Relaxed structures from a DFT study of the etch step HBr(g) → Br (on 1 In) + H (on 1 As) (HBr splitting its H-Br bond, starting over In and As) on bare InAs(110)

They can include metastable forms and reference structures, such as a clean host or a free molecule. Learned potentials proposed many of the starting structures, and made any amorphous part.

A slab (As30BrHIn30), relaxed in r2SCAN+rVV10 with the first 24 atoms held:
62
Lattice="12.9027 0 0 0 12.1648 0 0 0 25" pbc="T T F"
As 2.15 1.718 6.001
As 6.451 1.719 6
As 10.752 1.718 6.001
As 2.151 7.801 6
As 6.451 7.801 6
As 10.752 7.801 6
In 0 0.429 6.724
In 4.301 0.43 6.723
In 8.601 0.43 6.723
In 0 6.512 6.723
In 4.301 6.512 6.723
In 8.602 6.512 6.723
In 2.15 3.001 8.326
In 6.451 3 8.326
In 10.753 3.001 8.326
In 2.151 9.083 8.326
In 6.451 9.083 8.326
In 10.752 9.083 8.326
As 0 4.536 8.421
As 4.301 4.535 8.42
As 8.602 4.535 8.42
As 0 10.617 8.421
As 4.301 10.618 8.421
As 8.602 10.618 8.421
In 4.304 0.005 10.558
As 2.15 1.549 10.56
As 6.457 1.55 10.565
As 10.756 1.546 10.561
In 4.306 6.078 10.564
In 8.599 6.077 10.563
In 12.898 6.077 10.566
As 2.149 7.622 10.558
As 6.453 7.631 10.565
As 10.749 7.631 10.561
In 0.004 12.159 10.566
In 8.604 12.161 10.566
As 0.003 4.54 12.71
As 4.3 4.533 12.706
As 8.596 4.522 12.701
As 0.007 10.616 12.711
As 4.305 10.612 12.679
As 8.602 10.615 12.709
In 2.15 2.998 12.799
In 6.442 2.988 12.812
In 10.755 3.002 12.794
In 2.16 9.084 12.783
In 6.451 9.081 12.801
In 10.757 9.087 12.791
In 8.592 0.43 14.402
In 12.9 0.436 14.401
In 0.001 6.525 14.398
In 4.312 6.508 14.399
In 8.614 6.504 14.384
In 4.277 0.353 14.453
As 2.147 1.722 15.112
As 6.43 1.692 15.125
As 10.744 1.717 15.12
As 2.165 7.805 15.115
As 6.467 7.792 15.123
As 10.752 7.806 15.122
Br 4.153 10.657 16.924
H 4.779 11.743 17.607

A slab (As30BrHIn30), relaxed in r2SCAN+rVV10 with the first 24 atoms held:
62
Lattice="12.9027 0 0 0 12.1648 0 0 0 25" pbc="T T F"
As 2.15 1.718 6.001
As 6.451 1.719 6
As 10.752 1.718 6.001
As 2.151 7.801 6
As 6.451 7.801 6
As 10.752 7.801 6
In 0 0.429 6.724
In 4.301 0.43 6.723
In 8.601 0.43 6.723
In 0 6.512 6.723
In 4.301 6.512 6.723
In 8.602 6.512 6.723
In 2.15 3.001 8.326
In 6.451 3 8.326
In 10.753 3.001 8.326
In 2.151 9.083 8.326
In 6.451 9.083 8.326
In 10.752 9.083 8.326
As 0 4.536 8.421
As 4.301 4.535 8.42
As 8.602 4.535 8.42
As 0 10.617 8.421
As 4.301 10.618 8.421
As 8.602 10.618 8.421
As 6.447 1.522 10.53
As 2.147 1.545 10.557
As 10.76 1.537 10.56
In 0.005 6.059 10.573
In 4.297 6.088 10.566
In 8.602 6.092 10.561
As 2.14 7.628 10.559
As 6.45 7.643 10.578
As 10.767 7.622 10.552
In 0.007 12.147 10.578
In 4.281 12.154 10.576
In 8.612 12.159 10.561
In 6.434 3.084 12.656
As 0.027 4.507 12.707
As 8.621 4.536 12.703
As 4.273 4.565 12.732
As 0.015 10.624 12.736
As 4.284 10.647 12.712
As 8.607 10.566 12.673
In 2.177 2.946 12.815
In 10.768 3 12.781
In 2.171 9.074 12.797
In 6.402 9.082 12.835
In 10.783 9.062 12.787
In 8.801 0.325 14.379
In 0.024 0.436 14.444
In 0.006 6.499 14.385
In 4.29 6.549 14.444
In 8.594 6.525 14.388
As 6.406 1.366 14.683
In 4.04 0.024 14.833
As 2.123 7.814 15.138
As 10.758 7.786 15.111
As 2.126 1.766 15.171
As 10.782 1.754 15.154
As 6.464 7.808 15.159
H 6.561 2.296 15.864
Br 4.331 10.683 16.839
